Relaxed structures from a DFT study of C on O's site next to Ti on Hf's site in HfO2 (P21/c)

They can include metastable forms and reference structures, such as a clean host or a free molecule. Learned potentials proposed many of the starting structures, and made any amorphous part.

A periodic cell (CHf47O95Ti, charge +4), relaxed in HSE06:
144
Lattice="-4.2463 10.3485 -5.2284 4.2463 10.3485 5.2284 11.134 -5.1742 -5.2284" pbc="T T T"
Ti 7.596 7.803 -8.967
C 8.662 5.145 -8.199
O 6.45 6.542 -7.904
O 6.722 9.068 -7.767
O 6.579 3.869 -7.742
O 8.553 1.718 -7.15
O 3.447 6.832 -7.073
Hf 5.031 2.773 -6.754
Hf 0.003 7.982 -6.769
Hf 5.121 7.947 -6.743
Hf 2.294 10.566 -6.376
Hf 7.34 0.215 -6.332
Hf 7.28 5.238 -6.275
Hf 2.21 5.384 -6.319
Hf 7.335 10.563 -6.306
O 9.063 -0.864 -6.013
O 3.891 4.247 -5.983
O 9.013 9.335 -6.018
O 3.952 9.455 -6.024
O 8.977 4.123 -5.872
O -1.22 9.462 -5.863
O 5.773 1.333 -5.364
O 10.9 6.516 -5.397
O 0.661 11.654 -5.364
O 11.023 -3.813 -5.306
O 10.915 1.332 -5.326
O 0.651 6.512 -5.338
O 5.749 6.456 -5.335
O 5.773 11.676 -5.339
O 10.878 11.666 -5.342
O 6.231 3.846 -5.113
O 1.204 8.999 -5.138
O 6.249 9.002 -5.136
O 8.231 6.272 -4.747
O 8.116 0.961 -4.489
O 2.959 11.233 -4.452
O 8.1 11.23 -4.473
O 2.96 6.044 -4.435
Hf -0.171 10.161 -4.231
Hf 9.747 -0.178 -4.128
Hf 4.648 4.955 -4.118
Hf 9.802 4.971 -4.142
Hf 4.681 10.125 -4.134
Hf 9.762 10.09 -4.147
Hf 9.784 15.323 -4.144
O -2.324 11.116 -3.958
Hf 6.904 2.396 -3.696
Hf 12.033 2.372 -3.675
Hf 1.801 7.504 -3.692
Hf 6.909 7.534 -3.734
Hf 12.047 7.551 -3.692
Hf 1.84 12.745 -3.712
Hf 6.879 12.714 -3.716
Hf 11.888 12.657 -3.717
O 8.619 -1.682 -3.383
O 3.47 8.649 -3.391
O 8.576 8.674 -3.368
O 8.571 13.84 -3.419
O 3.462 13.877 -3.359
O 3.445 3.48 -3.349
O 8.548 3.606 -3.32
O -1.885 13.546 -3.281
O -1.873 9.159 -3.21
O 0.205 11.622 -2.754
O 10.434 11.573 -2.751
O 5.351 1.273 -2.739
O 10.457 1.252 -2.716
O 5.338 6.436 -2.725
O 10.482 6.434 -2.743
O 0.178 6.456 -2.718
O 5.299 11.607 -2.726
O 5.336 16.809 -2.723
O 5.818 -1.25 -2.512
O 0.67 3.922 -2.466
O 5.785 3.917 -2.498
O 10.946 3.91 -2.501
O 0.601 9.062 -2.548
O 5.81 9.077 -2.515
O 10.926 9.082 -2.511
O 0.593 14.3 -2.527
O 5.796 14.268 -2.492
O 7.7 1.685 -1.867
O 7.722 6.759 -1.941
O 7.637 11.999 -1.866
O 2.554 17.235 -1.851
O 12.789 1.683 -1.817
O 2.531 6.841 -1.815
O 12.802 6.869 -1.838
O 2.499 12.08 -1.817
O 2.518 1.647 -1.741
Hf -0.9 2.801 -1.527
Hf 4.226 2.796 -1.532
Hf 9.373 2.831 -1.514
Hf 4.246 7.966 -1.539
Hf 9.358 7.97 -1.531
Hf -0.751 13.204 -1.488
Hf 4.236 13.158 -1.502
Hf -0.877 7.928 -1.435
Hf 1.286 0.16 -1.141
Hf 1.349 5.381 -1.082
Hf 6.484 5.375 -1.098
Hf 11.596 5.397 -1.092
Hf 6.447 10.545 -1.085
Hf 1.356 10.559 -1.093
Hf 1.369 15.795 -1.084
O 13.334 4.314 -0.777
O 3.03 9.448 -0.803
O 8.135 9.404 -0.753
O 3.02 14.65 -0.765
O 3.003 4.228 -0.714
O 8.138 4.237 -0.721
O 4.861 6.451 -0.102
O 10.043 6.508 -0.113
O 4.881 11.665 -0.107
O 5.351 3.825 0.118
O 10.496 3.863 0.113
O 0.231 9.032 0.117
O 5.346 8.992 0.103
O 10.508 9.039 0.104
O 0.262 14.211 0.095
O 5.342 14.188 0.139
O 0.255 19.369 0.132
O 0.212 3.842 0.159
O 7.244 6.126 0.741
O 2.063 6 0.835
O 12.394 6.114 0.772
O 2.072 11.228 0.773
O 7.217 11.265 0.778
O 2.127 16.552 0.752
Hf 3.812 5.005 1.053
Hf 8.931 4.977 1.092
Hf 3.781 10.133 1.067
Hf 8.921 10.149 1.075
Hf 3.789 15.324 1.095
Hf 6.043 7.559 1.517
Hf 11.153 7.563 1.521
Hf 6.008 12.713 1.541
O 2.607 8.633 1.825
O 2.592 13.855 1.84
O 7.698 8.724 1.891
O 4.472 6.455 2.499
O 4.44 11.598 2.504
O 4.92 9.106 2.729
Hf 3.337 7.968 3.692

A periodic cell (CHf47O95Ti, charge +2), relaxed in HSE06:
144
Lattice="-4.2463 10.3485 -5.2284 4.2463 10.3485 5.2284 11.134 -5.1742 -5.2284" pbc="T T T"
Hf 7.724 7.586 -8.993
O 6.294 6.437 -7.922
O 6.626 3.929 -7.727
O 6.704 9.071 -7.729
O 3.417 6.871 -7.06
O 8.487 1.839 -6.963
Hf 5.077 2.772 -6.757
Hf 5.097 7.993 -6.758
Hf -0.016 7.988 -6.747
Ti 6.968 5.296 -6.382
Hf 7.334 0.225 -6.308
Hf 2.212 5.39 -6.323
C 8.675 6.244 -6.251
Hf 2.207 10.576 -6.325
Hf 7.346 10.557 -6.317
O 8.997 4.834 -6.23
O 9.07 -0.834 -6.053
O 3.931 4.288 -6.018
O 9.014 9.376 -5.985
O -1.21 9.474 -5.994
O 3.919 9.48 -6.037
O 10.917 1.323 -5.357
O 5.761 6.484 -5.35
O 5.769 11.688 -5.361
O 10.883 -3.841 -5.34
O 5.759 1.338 -5.335
O 0.644 6.507 -5.335
O 11.012 6.522 -5.289
O 0.633 11.677 -5.329
O 10.891 11.675 -5.343
O 6.252 3.862 -5.101
O 1.121 9.03 -5.117
O 6.22 9.025 -5.125
O 8.3 6.369 -4.837
O 8.094 11.237 -4.461
O 2.963 11.251 -4.452
O 8.08 0.887 -4.425
O 2.959 6.064 -4.441
O -2.199 11.231 -4.357
Hf 9.781 -0.197 -4.151
Hf 9.783 15.293 -4.153
Hf 4.644 4.952 -4.123
Hf 9.856 5.002 -4.11
Hf 9.795 10.136 -4.133
Hf -0.455 10.154 -4.128
Hf 4.656 10.151 -4.149
Hf 6.887 2.383 -3.705
Hf 12.026 2.356 -3.704
Hf 1.786 7.567 -3.717
Hf 6.874 7.603 -3.713
Hf 12.066 7.553 -3.685
Hf 1.779 12.728 -3.697
Hf 6.889 12.715 -3.716
Hf 12.025 12.735 -3.696
O 8.586 3.572 -3.482
O 8.633 -1.716 -3.423
O 3.466 3.478 -3.382
O -1.628 8.632 -3.408
O 3.49 8.652 -3.406
O 8.572 8.699 -3.363
O 3.475 13.844 -3.391
O 8.598 13.805 -3.415
O -1.69 13.734 -3.292
O 5.325 1.259 -2.722
O 10.447 1.259 -2.743
O 5.338 6.441 -2.741
O 10.467 6.425 -2.732
O 0.174 6.478 -2.714
O 0.202 11.616 -2.701
O 5.323 11.595 -2.733
O 10.474 11.601 -2.721
O 5.332 16.782 -2.727
O 5.807 -1.257 -2.502
O 0.68 3.947 -2.504
O 5.789 3.915 -2.493
O 10.934 3.922 -2.517
O 0.697 9.106 -2.504
O 5.821 9.066 -2.512
O 10.922 9.083 -2.493
O 0.68 14.268 -2.486
O 5.81 14.26 -2.505
O 7.729 6.742 -1.994
O 2.513 1.695 -1.805
O 7.657 1.724 -1.849
O 12.775 1.681 -1.839
O 2.524 6.859 -1.831
O 12.774 6.893 -1.804
O 2.535 12.049 -1.821
O 7.647 12.017 -1.841
O 2.527 17.221 -1.82
Hf -0.849 7.937 -1.594
Hf -0.893 2.807 -1.541
Hf 4.225 2.789 -1.513
Hf 9.359 2.809 -1.538
Hf 4.233 7.957 -1.521
Hf 9.355 7.978 -1.534
Hf 4.244 13.156 -1.522
Hf -0.82 13.148 -1.45
Hf 1.33 0.206 -1.071
Hf 1.353 5.384 -1.083
Hf 6.462 5.38 -1.098
Hf 11.593 5.39 -1.075
Hf 1.375 10.572 -1.086
Hf 6.454 10.55 -1.08
Hf 1.343 15.75 -1.076
O 8.161 4.266 -0.786
O 13.297 4.283 -0.791
O 3.038 9.435 -0.78
O 8.137 9.404 -0.758
O 3.045 14.641 -0.776
O 3.016 4.241 -0.731
O 4.876 6.474 -0.114
O 10.024 6.513 -0.118
O 4.89 11.666 -0.113
O 0.228 3.826 0.107
O 5.357 3.841 0.128
O 10.487 3.849 0.102
O 0.091 9.015 0.079
O 5.364 8.998 0.11
O 10.497 9.036 0.111
O 0.243 14.204 0.128
O 5.37 14.188 0.111
O 0.231 19.362 0.128
O 7.24 6.108 0.737
O 2.07 6.02 0.816
O 12.34 6.056 0.799
O 2.11 11.209 0.817
O 7.215 11.243 0.782
O 2.071 16.406 0.83
Hf 3.778 4.924 1.12
Hf 8.92 4.962 1.082
Hf 3.804 10.122 1.1
Hf 8.912 10.126 1.096
Hf 3.802 15.315 1.078
Hf 6.022 7.538 1.528
Hf 11.14 7.551 1.524
Hf 6.016 12.713 1.531
O 2.591 8.63 1.814
O 2.628 13.813 1.814
O 7.714 8.664 1.853
O 4.45 6.422 2.499
O 4.45 11.609 2.509
O 4.914 9.091 2.74
Hf 3.35 7.963 3.696

A periodic cell (CHf47O95Ti, charge -2), relaxed in HSE06:
144
Lattice="-4.2463 10.3485 -5.2284 4.2463 10.3485 5.2284 11.134 -5.1742 -5.2284" pbc="T T T"
Hf 7.764 7.506 -8.92
O 6.104 6.598 -8.056
C 6.779 4.04 -7.684
O 6.689 9.126 -7.727
O 8.572 1.662 -7.059
O 8.481 6.809 -7.056
O 3.385 6.894 -7.035
Hf 5.188 2.876 -6.765
Hf 5.147 7.944 -6.755
Hf -0.013 7.972 -6.76
Ti 7.347 5.273 -6.381
Hf 7.345 0.224 -6.322
Hf 2.222 5.39 -6.307
Hf 2.227 10.558 -6.31
Hf 7.339 10.567 -6.318
O 9.049 -0.903 -6.011
O 3.899 4.284 -5.998
O 9.043 4.304 -6.022
O 9.039 9.449 -6.017
O -1.183 9.474 -6.043
O 3.929 9.468 -6.012
O 10.925 -3.853 -5.373
O 5.791 6.463 -5.378
O 5.789 1.33 -5.338
O 10.903 1.333 -5.344
O 0.636 6.505 -5.342
O 10.897 6.498 -5.341
O 0.652 11.682 -5.343
O 5.772 11.671 -5.347
O 10.873 11.679 -5.345
O 6.246 3.847 -5.061
O 1.124 9.013 -5.112
O 6.249 9.003 -5.116
O -2.142 11.233 -4.464
O 8.102 0.897 -4.443
O 8.098 6.043 -4.377
O 2.961 6.066 -4.433
O 2.957 11.226 -4.421
O 8.093 11.228 -4.439
Hf 4.701 4.97 -4.163
Hf 9.763 4.967 -4.151
Hf 9.798 -0.222 -4.133
Hf -0.453 10.126 -4.148
Hf 4.679 10.127 -4.145
Hf 9.809 10.133 -4.133
Hf 9.848 15.319 -4.094
Hf 6.9 2.373 -3.706
Hf 12.019 2.38 -3.702
Hf 1.772 7.542 -3.696
Hf 6.921 7.509 -3.74
Hf 12.023 7.538 -3.696
Hf 1.765 12.719 -3.691
Hf 6.925 12.721 -3.685
Hf 11.99 12.79 -3.671
O 8.575 -1.656 -3.387
O 3.489 3.484 -3.398
O 8.62 3.453 -3.4
O -1.583 8.6 -3.442
O 3.485 8.642 -3.405
O 8.619 8.641 -3.407
O -1.659 13.81 -3.39
O 3.477 13.817 -3.41
O 8.575 13.851 -3.409
O 5.33 1.262 -2.73
O 10.45 1.27 -2.732
O 0.216 6.421 -2.726
O 5.335 6.44 -2.739
O 10.464 6.43 -2.722
O 0.196 11.593 -2.727
O 5.315 11.614 -2.734
O 10.456 11.575 -2.722
O 5.323 16.783 -2.731
O 5.791 -1.246 -2.495
O 0.679 3.914 -2.491
O 5.804 3.923 -2.477
O 10.934 3.915 -2.491
O 0.692 9.091 -2.492
O 5.805 9.105 -2.506
O 10.942 9.078 -2.492
O 0.654 14.25 -2.484
O 5.79 14.273 -2.495
O 2.53 1.707 -1.835
O 7.647 1.705 -1.81
O 12.774 1.699 -1.827
O 2.53 6.875 -1.814
O 7.633 6.895 -1.802
O 12.788 6.866 -1.822
O 7.653 12.046 -1.839
O 2.515 12.053 -1.815
O 2.514 17.23 -1.82
Hf -0.887 2.799 -1.523
Hf 4.235 2.807 -1.527
Hf 9.364 2.803 -1.524
Hf -0.91 7.986 -1.528
Hf 4.248 7.98 -1.535
Hf 9.359 7.972 -1.526
Hf -0.953 13.112 -1.525
Hf 4.233 13.15 -1.529
Hf 1.34 0.209 -1.105
Hf 1.331 5.39 -1.081
Hf 6.461 5.394 -1.086
Hf 11.601 5.383 -1.069
Hf 1.328 10.558 -1.084
Hf 6.479 10.581 -1.107
Hf 1.32 15.737 -1.069
O 3.04 4.283 -0.777
O 8.168 4.294 -0.794
O 13.292 4.275 -0.788
O 3.05 9.467 -0.8
O 8.18 9.471 -0.796
O 3.039 14.637 -0.802
O 4.886 6.501 -0.117
O 9.998 6.501 -0.116
O 4.896 11.679 -0.125
O 0.258 19.361 0.043
O 0.233 3.839 0.12
O 5.357 3.845 0.131
O 10.478 3.84 0.118
O 0.238 9.017 0.111
O 5.367 9.011 0.104
O 10.489 9.015 0.116
O 0.225 14.181 0.123
O 5.352 14.193 0.118
O 7.202 6.047 0.802
O 2.078 6.054 0.801
O 12.312 6.064 0.8
O 2.085 11.228 0.792
O 7.211 11.233 0.79
O 2.067 16.379 0.791
Hf 3.782 4.945 1.106
Hf 8.923 4.958 1.089
Hf 3.802 10.131 1.075
Hf 8.927 10.14 1.08
Hf 3.769 15.317 1.086
Hf 6.018 7.543 1.524
Hf 11.157 7.548 1.533
Hf 6.031 12.731 1.522
O 2.606 8.646 1.812
O 7.734 8.638 1.808
O 2.609 13.806 1.822
O 4.449 6.424 2.497
O 4.46 11.603 2.482
O 4.929 9.091 2.699
Hf 3.351 7.985 3.702

A periodic cell (CHf47O95Ti, charge +4), relaxed in DD-r2SCAN (22% exact exchange):
144
Lattice="-4.2408 10.328 -5.2028 4.2408 10.328 5.2028 11.0645 -5.164 -5.2028" pbc="T T T"
Ti 7.539 7.783 -8.934
C 8.601 5.137 -8.166
O 6.396 6.526 -7.863
O 6.53 3.863 -7.702
O 6.677 9.048 -7.735
O 8.481 1.723 -7.103
O 3.397 6.834 -7.02
Hf 4.99 2.762 -6.718
Hf 5.079 7.927 -6.71
Hf -0.018 7.958 -6.736
Hf 7.284 0.21 -6.299
Hf 2.178 5.367 -6.288
Hf 2.263 10.539 -6.346
Hf 7.278 10.537 -6.275
Hf 7.225 5.228 -6.242
O 9.014 -0.848 -5.997
O 3.867 4.254 -5.968
O 8.957 9.323 -6
O 3.931 9.452 -6.012
O 8.921 4.121 -5.847
O -1.226 9.444 -5.842
O 10.83 6.501 -5.362
O 10.945 -3.805 -5.272
O 5.723 1.329 -5.332
O 10.838 1.33 -5.294
O 5.7 6.442 -5.304
O 0.626 6.498 -5.308
O 0.639 11.631 -5.334
O 10.803 11.642 -5.31
O 5.722 11.652 -5.306
O 6.19 3.836 -5.087
O 1.189 8.977 -5.118
O 6.209 8.979 -5.114
O 8.177 6.26 -4.722
O 8.053 0.943 -4.45
O 2.917 6.009 -4.394
O 2.915 11.186 -4.411
O 8.035 11.191 -4.437
Hf -0.18 10.138 -4.21
Hf 9.691 -0.177 -4.107
Hf 4.613 4.944 -4.094
Hf 9.745 4.963 -4.119
Hf 4.647 10.105 -4.111
Hf 9.703 10.072 -4.123
Hf 9.726 15.294 -4.119
O -2.322 11.089 -3.957
Hf 6.856 2.393 -3.675
Hf 11.962 2.368 -3.658
Hf 1.78 7.49 -3.675
Hf 6.862 7.521 -3.713
Hf 11.976 7.536 -3.674
Hf 11.819 12.635 -3.696
Hf 1.817 12.719 -3.692
Hf 6.833 12.689 -3.697
O 8.582 -1.699 -3.382
O 3.457 8.609 -3.39
O 8.533 8.644 -3.359
O 3.448 13.828 -3.356
O 8.533 13.792 -3.418
O 3.43 3.452 -3.347
O 8.502 3.589 -3.31
O -1.864 13.521 -3.286
O -1.874 9.138 -3.199
O 10.39 1.246 -2.698
O 5.31 1.266 -2.72
O 0.161 6.44 -2.702
O 5.297 6.418 -2.707
O 10.416 6.418 -2.724
O 10.369 11.549 -2.731
O 0.187 11.59 -2.735
O 5.258 11.578 -2.706
O 5.297 16.77 -2.705
O 5.787 -1.249 -2.503
O 0.665 3.914 -2.459
O 5.753 3.908 -2.485
O 10.89 3.903 -2.492
O 0.597 9.042 -2.538
O 5.781 9.057 -2.504
O 10.871 9.064 -2.501
O 5.766 14.237 -2.483
O 0.592 14.262 -2.512
O 7.67 6.752 -1.919
O 7.643 1.697 -1.839
O 12.707 1.694 -1.792
O 2.498 6.846 -1.788
O 12.72 6.872 -1.811
O 7.582 11.989 -1.841
O 2.466 12.071 -1.789
O 2.522 17.211 -1.829
O 2.491 1.654 -1.718
Hf -0.9 2.791 -1.518
Hf 4.202 2.785 -1.522
Hf 9.323 2.821 -1.503
Hf 4.222 7.943 -1.526
Hf 9.309 7.948 -1.521
Hf 4.212 13.125 -1.493
Hf -0.752 13.168 -1.479
Hf -0.877 7.91 -1.428
Hf 1.276 0.156 -1.13
Hf 1.334 5.367 -1.078
Hf 6.443 5.358 -1.087
Hf 11.535 5.38 -1.086
Hf 1.346 10.531 -1.087
Hf 6.41 10.518 -1.079
Hf 1.355 15.756 -1.079
O 13.281 4.322 -0.788
O 3.027 9.445 -0.814
O 8.102 9.396 -0.76
O 3.014 14.632 -0.774
O 2.995 4.234 -0.727
O 8.104 4.239 -0.725
O 4.828 6.438 -0.095
O 9.987 6.493 -0.107
O 4.849 11.641 -0.1
O 5.326 3.813 0.12
O 10.452 3.851 0.11
O 0.237 9.01 0.113
O 5.325 8.971 0.102
O 10.463 9.017 0.101
O 0.265 14.179 0.094
O 5.323 14.155 0.134
O 0.26 19.328 0.133
O 0.218 3.831 0.15
O 2.037 5.967 0.848
O 7.199 6.096 0.754
O 12.322 6.08 0.787
O 2.053 11.184 0.789
O 7.171 11.224 0.79
O 2.111 16.506 0.76
Hf 3.784 4.981 1.059
Hf 8.891 4.967 1.089
Hf 3.767 10.112 1.067
Hf 8.88 10.128 1.073
Hf 3.776 15.294 1.089
Hf 6.01 7.54 1.511
Hf 11.101 7.548 1.514
Hf 5.98 12.688 1.534
O 2.612 8.594 1.801
O 2.596 13.81 1.817
O 7.674 8.688 1.869
O 4.446 6.43 2.493
O 4.419 11.57 2.5
O 4.908 9.084 2.715
Hf 3.332 7.947 3.677

A periodic cell (CHf47O95Ti, charge +2), relaxed in DD-r2SCAN (22% exact exchange):
144
Lattice="-4.2408 10.328 -5.2028 4.2408 10.328 5.2028 11.0645 -5.164 -5.2028" pbc="T T T"
Hf 7.66 7.572 -8.949
O 6.232 6.425 -7.878
O 6.578 3.924 -7.694
O 6.656 9.054 -7.693
O 3.365 6.878 -7.006
O 8.408 1.857 -6.91
Hf 5.035 2.764 -6.722
Hf -0.034 7.97 -6.712
Hf 5.053 7.975 -6.723
Ti 6.917 5.285 -6.352
Hf 7.279 0.222 -6.277
Hf 2.181 5.377 -6.29
Hf 7.29 10.533 -6.284
Hf 2.177 10.553 -6.293
O 8.958 4.814 -6.214
C 8.621 6.222 -6.236
O 9.023 -0.81 -6.041
O 3.91 4.3 -6.006
O 8.961 9.366 -5.968
O -1.208 9.475 -5.979
O 3.897 9.48 -6.023
O 10.808 -3.831 -5.308
O 5.709 1.337 -5.304
O 10.839 1.329 -5.323
O 0.619 6.498 -5.302
O 5.712 6.472 -5.319
O 10.94 6.513 -5.259
O 0.609 11.657 -5.298
O 5.719 11.666 -5.328
O 10.815 11.654 -5.311
O 6.212 3.852 -5.079
O 1.107 9.012 -5.094
O 6.181 9.004 -5.103
O 8.237 6.339 -4.82
O 8.016 0.868 -4.386
O 2.916 6.033 -4.4
O 2.924 11.211 -4.412
O 8.029 11.196 -4.421
O -2.212 11.193 -4.321
Hf 9.723 -0.192 -4.129
Hf 4.61 4.945 -4.101
Hf 9.801 4.995 -4.089
Hf -0.464 10.138 -4.105
Hf 4.624 10.132 -4.126
Hf 9.737 10.118 -4.111
Hf 9.725 15.266 -4.131
Hf 6.841 2.381 -3.687
Hf 11.955 2.356 -3.685
Hf 11.997 7.542 -3.666
Hf 1.762 7.555 -3.696
Hf 6.831 7.586 -3.697
Hf 1.76 12.706 -3.678
Hf 6.844 12.693 -3.696
Hf 11.952 12.714 -3.677
O 8.544 3.553 -3.477
O 8.596 -1.732 -3.423
O 3.453 3.451 -3.382
O -1.619 8.597 -3.408
O 3.476 8.616 -3.405
O 8.534 8.662 -3.361
O 3.461 13.8 -3.386
O 8.561 13.757 -3.415
O -1.68 13.696 -3.289
O 5.285 1.256 -2.703
O 10.382 1.255 -2.724
O 5.299 6.426 -2.723
O 10.404 6.411 -2.713
O 0.158 6.465 -2.692
O 0.191 11.591 -2.684
O 5.282 11.57 -2.712
O 10.408 11.577 -2.702
O 5.292 16.748 -2.707
O 5.779 -1.252 -2.493
O 0.676 3.942 -2.494
O 5.759 3.909 -2.484
O 10.879 3.916 -2.507
O 5.792 9.05 -2.502
O 0.688 9.09 -2.492
O 10.868 9.067 -2.485
O 0.675 14.242 -2.477
O 5.782 14.234 -2.495
O 7.68 6.736 -1.975
O 2.481 1.711 -1.778
O 7.602 1.737 -1.824
O 12.695 1.696 -1.811
O 2.493 6.866 -1.803
O 12.692 6.902 -1.774
O 2.504 12.046 -1.791
O 7.592 12.012 -1.813
O 2.496 17.207 -1.791
Hf -0.86 7.931 -1.576
Hf -0.891 2.8 -1.531
Hf 4.201 2.782 -1.504
Hf 9.311 2.8 -1.528
Hf 4.21 7.939 -1.512
Hf 9.308 7.959 -1.525
Hf 4.221 13.129 -1.511
Hf -0.813 13.12 -1.445
Hf 1.319 0.203 -1.066
Hf 1.337 5.375 -1.078
Hf 6.425 5.364 -1.089
Hf 11.532 5.377 -1.069
Hf 1.364 10.548 -1.079
Hf 6.416 10.526 -1.073
Hf 1.333 15.716 -1.068
O 8.129 4.271 -0.791
O 13.245 4.295 -0.804
O 3.038 9.439 -0.793
O 8.106 9.4 -0.768
O 3.042 14.633 -0.786
O 3.012 4.254 -0.745
O 4.846 6.464 -0.107
O 9.969 6.501 -0.112
O 4.858 11.646 -0.106
O 0.233 3.819 0.102
O 5.337 3.832 0.125
O 10.444 3.84 0.099
O 0.106 9.002 0.08
O 5.345 8.978 0.107
O 10.453 9.016 0.107
O 0.25 14.176 0.124
O 5.35 14.159 0.108
O 0.236 19.322 0.123
O 2.046 5.991 0.829
O 12.267 6.024 0.814
O 7.196 6.08 0.75
O 2.086 11.164 0.836
O 7.168 11.202 0.796
O 2.048 16.354 0.848
Hf 3.763 4.92 1.114
Hf 8.882 4.956 1.079
Hf 3.791 10.106 1.097
Hf 8.873 10.109 1.092
Hf 3.789 15.29 1.078
Hf 5.995 7.528 1.523
Hf 11.089 7.54 1.517
Hf 5.988 12.692 1.525
O 2.6 8.592 1.789
O 7.695 8.63 1.831
O 2.638 13.765 1.788
O 4.43 6.408 2.493
O 4.429 11.584 2.504
O 4.905 9.075 2.724
Hf 3.346 7.944 3.68

A periodic cell (CHf47O95Ti, charge -2), relaxed in DD-r2SCAN (22% exact exchange):
144
Lattice="-4.2408 10.328 -5.2028 4.2408 10.328 5.2028 11.0645 -5.164 -5.2028" pbc="T T T"
Hf 7.7 7.497 -8.876
O 6.05 6.582 -8.009
C 6.726 4.034 -7.651
O 6.642 9.11 -7.695
O 8.5 1.675 -7.01
O 8.41 6.813 -7.005
O 3.336 6.9 -6.984
Hf 5.144 2.868 -6.732
Hf 5.102 7.929 -6.72
Hf -0.03 7.955 -6.727
Hf 7.29 0.222 -6.292
Ti 7.289 5.262 -6.347
Hf 2.19 5.378 -6.277
Hf 2.196 10.536 -6.28
Hf 7.284 10.544 -6.288
O 9.002 -0.882 -5.998
O 3.873 4.292 -5.983
O 8.993 4.313 -6.005
O -1.18 9.477 -6.032
O 3.906 9.471 -6
O 8.991 9.452 -6.005
O 10.85 -3.842 -5.342
O 5.74 1.333 -5.307
O 10.828 1.334 -5.313
O 0.612 6.496 -5.311
O 5.74 6.455 -5.347
O 10.822 6.488 -5.309
O 0.627 11.662 -5.312
O 5.722 11.652 -5.315
O 10.8 11.66 -5.314
O 1.11 8.995 -5.092
O 6.21 8.986 -5.097
O 6.209 3.842 -5.042
O 8.036 0.878 -4.405
O 2.921 6.036 -4.393
O -2.154 11.197 -4.429
O 2.916 11.185 -4.381
O 8.026 11.187 -4.401
O 8.028 6.01 -4.333
Hf 9.741 -0.216 -4.113
Hf 4.668 4.964 -4.142
Hf 9.705 4.961 -4.129
Hf -0.461 10.111 -4.127
Hf 4.646 10.112 -4.124
Hf 9.75 10.118 -4.113
Hf 9.79 15.294 -4.076
Hf 6.855 2.374 -3.688
Hf 11.949 2.38 -3.685
Hf 1.752 7.532 -3.678
Hf 6.874 7.5 -3.721
Hf 11.953 7.528 -3.679
Hf 1.744 12.699 -3.673
Hf 6.878 12.7 -3.669
Hf 11.923 12.767 -3.656
O 8.536 -1.668 -3.386
O 8.584 3.426 -3.4
O 3.475 3.459 -3.398
O -1.572 8.567 -3.442
O 3.473 8.607 -3.406
O 8.582 8.605 -3.408
O -1.646 13.766 -3.39
O 3.465 13.771 -3.411
O 8.537 13.805 -3.412
O 5.29 1.259 -2.712
O 10.386 1.267 -2.713
O 0.202 6.409 -2.707
O 5.294 6.426 -2.72
O 10.399 6.417 -2.703
O 0.182 11.57 -2.709
O 5.275 11.589 -2.716
O 10.392 11.552 -2.704
O 5.283 16.748 -2.712
O 5.762 -1.241 -2.488
O 0.675 3.91 -2.484
O 5.775 3.918 -2.47
O 10.88 3.911 -2.484
O 0.688 9.077 -2.485
O 5.777 9.089 -2.5
O 10.888 9.063 -2.485
O 0.652 14.226 -2.478
O 5.761 14.248 -2.488
O 2.5 1.725 -1.81
O 7.591 1.724 -1.783
O 12.694 1.717 -1.801
O 2.5 6.882 -1.788
O 7.576 6.905 -1.774
O 12.707 6.874 -1.797
O 7.597 12.042 -1.814
O 2.484 12.052 -1.788
O 2.483 17.218 -1.794
Hf -0.885 2.791 -1.516
Hf 4.212 2.8 -1.519
Hf 9.316 2.796 -1.516
Hf -0.908 7.969 -1.52
Hf 4.225 7.963 -1.528
Hf 9.311 7.954 -1.518
Hf -0.951 13.085 -1.516
Hf 4.209 13.123 -1.521
Hf 1.33 0.208 -1.101
Hf 1.32 5.377 -1.076
Hf 6.425 5.382 -1.081
Hf 11.54 5.371 -1.065
Hf 1.317 10.536 -1.079
Hf 6.443 10.558 -1.102
Hf 1.31 15.704 -1.065
O 3.036 4.295 -0.79
O 8.14 4.308 -0.808
O 13.239 4.288 -0.804
O 3.048 9.471 -0.815
O 8.153 9.475 -0.81
O 3.037 14.631 -0.816
O 4.856 6.492 -0.111
O 9.944 6.493 -0.11
O 4.866 11.659 -0.119
O 0.264 19.322 0.037
O 0.239 3.83 0.115
O 5.339 3.838 0.124
O 10.433 3.832 0.112
O 0.245 8.999 0.106
O 5.349 8.993 0.098
O 10.445 8.997 0.111
O 0.231 14.153 0.117
O 5.332 14.165 0.112
O 2.057 6.025 0.814
O 7.155 6.016 0.815
O 12.242 6.036 0.813
O 2.065 11.188 0.805
O 7.165 11.194 0.802
O 2.046 16.328 0.804
Hf 3.77 4.941 1.1
Hf 8.885 4.953 1.084
Hf 3.789 10.116 1.069
Hf 8.889 10.125 1.075
Hf 3.757 15.292 1.082
Hf 5.993 7.533 1.515
Hf 11.105 7.537 1.525
Hf 6.005 12.711 1.513
O 2.613 8.61 1.785
O 7.716 8.603 1.781
O 2.616 13.76 1.795
O 4.429 6.412 2.49
O 4.44 11.58 2.474
O 4.92 9.077 2.68
Hf 3.348 7.968 3.683
